Relaxed surfaces of SnSb2Zn2 (C2/m)

Miller indices refer to the conventional cell with roughly a = 27.7 Å, b = 4.4 Å, c = 4.5 Å, beta = 90.8°. A slab's termination, or an adsorbate's site, needn't be the most stable one. Unless it was free, the lattice is the bulk crystal's, which may come from another functional.

A (100) slab (8 Sb, 4 Sn and 8 Zn atoms), relaxed in r2SCAN+rVV10 with the first 8 atoms held:
20
Lattice="6.3395 0 0 0.1854 6.3368 0 0 0 28.0986" pbc="T T F"
Sb 0.348 0.338 11.688
Sb 3.611 3.507 11.688
Zn 5.382 2.149 13.182
Zn 2.305 5.317 13.182
Sb 3.739 0.553 14.49
Sb 0.662 3.721 14.49
Sn 2.162 2.1 16.248
Sn 5.425 5.268 16.248
Zn 2.132 2.15 8.178
Sb 0.538 4.089 8.167
Sb 3.998 0.474 8.458
Zn 2.648 4.921 9.583
Zn 5.842 1.997 9.651
Zn 5.676 4.66 10.507
Zn 2.604 1.289 10.676
Sn 0.516 0.531 17.909
Sn 3.782 3.696 17.909
Sb 5.151 1.951 19.724
Sb 2.438 5.473 19.715
Zn 0.625 3.713 19.781

A (100) slab (4 Sb, 2 Sn and 4 Zn atoms), relaxed in r2SCAN+rVV10:
10
Lattice="4.4167 0 0 0 4.5478 0 0 0 27.8355" pbc="T T F"
Zn 0 3.022 7.537
Sb 0 0.748 8.516
Zn 2.208 0.748 9.984
Sb 2.208 3.022 11.341
Sn 0 3.013 13.095
Sn 0 0.739 14.741
Sb 2.208 0.731 16.495
Zn 2.208 3.005 17.851
Sb 0 3.004 19.32
Zn 0 0.731 20.299

A (310) slab (12 Sb, 6 Sn and 12 Zn atoms), relaxed in r2SCAN+rVV10 with the first 12 atoms held:
30
Lattice="4.5478 0 0 -0.1988 15.3246 0 0 0 25.6071" pbc="T T F"
Zn 3.34 0.642 10.502
Zn 1.009 7.045 11.123
Sn 0.937 12.247 11.168
Sb 3.266 8.224 11.688
Zn 2.996 3.485 11.865
Sb 0.684 4.743 12.468
Sb 3.665 1.035 13.139
Zn 1.353 2.293 13.742
Sb 0.884 12.878 13.919
Sn 3.213 8.855 14.439
Zn 3.141 14.057 14.485
Zn 1.009 5.136 15.105
Sn 0.942 13.039 7.265
Sb 3.211 10.911 7.686
Zn 0.949 9.352 7.888
Zn 3.086 5.57 8.435
Sb 0.817 6.814 8.429
Sb 3.527 2.953 8.965
Sb 0.891 14.658 9.719
Zn 1.22 3.862 9.93
Sn 3.213 10.77 10.52
Sn 0.937 10.332 15.087
Zn 3.129 1.916 15.677
Sb 3.259 6.444 15.888
Sb 0.822 2.825 16.642
Zn 1.263 0.208 17.172
Sb 3.333 14.288 17.178
Zn 3.202 11.751 17.719
Sb 0.939 10.192 17.921
Sn 3.208 8.063 18.342

A (510) slab (12 Sb, 6 Sn and 12 Zn atoms), relaxed in r2SCAN+rVV10 with the first 10 atoms held:
30
Lattice="4.5478 0 0 -0.1988 17.6882 0 0 0 22.7419" pbc="T T F"
Zn 2.797 13.539 10.59
Zn 0.81 17.175 10.669
Sn 3.213 3.261 10.858
Sb 0.884 7.298 11.257
Sb 3.466 10.865 11.281
Sb 3.266 0.508 11.485
Sb 0.485 14.629 11.461
Sn 0.937 4.545 11.884
Zn 3.141 8.319 12.073
Zn 1.154 11.955 12.151
Sn 2.934 6.445 6.927
Zn 2.65 16.491 7.623
Zn 0.762 2.542 7.824
Sb 3.041 13.794 7.824
Sb 3.028 3.755 8.031
Sb 0.374 17.639 7.969
Sn 0.635 7.326 8.456
Sb 0.01 10.138 8.535
Zn 2.255 11.397 8.564
Zn 0.741 14.93 8.601
Zn 3.21 10.564 14.14
Zn 1.696 14.097 14.178
Sb 3.941 15.356 14.207
Sn 3.515 0.48 14.286
Sb 1.122 4.051 14.711
Sb 3.578 7.855 14.773
Zn 3.388 5.264 14.918
Sb 0.911 11.7 14.918
Zn 1.302 9.003 15.119
Sn 1.216 1.361 15.815
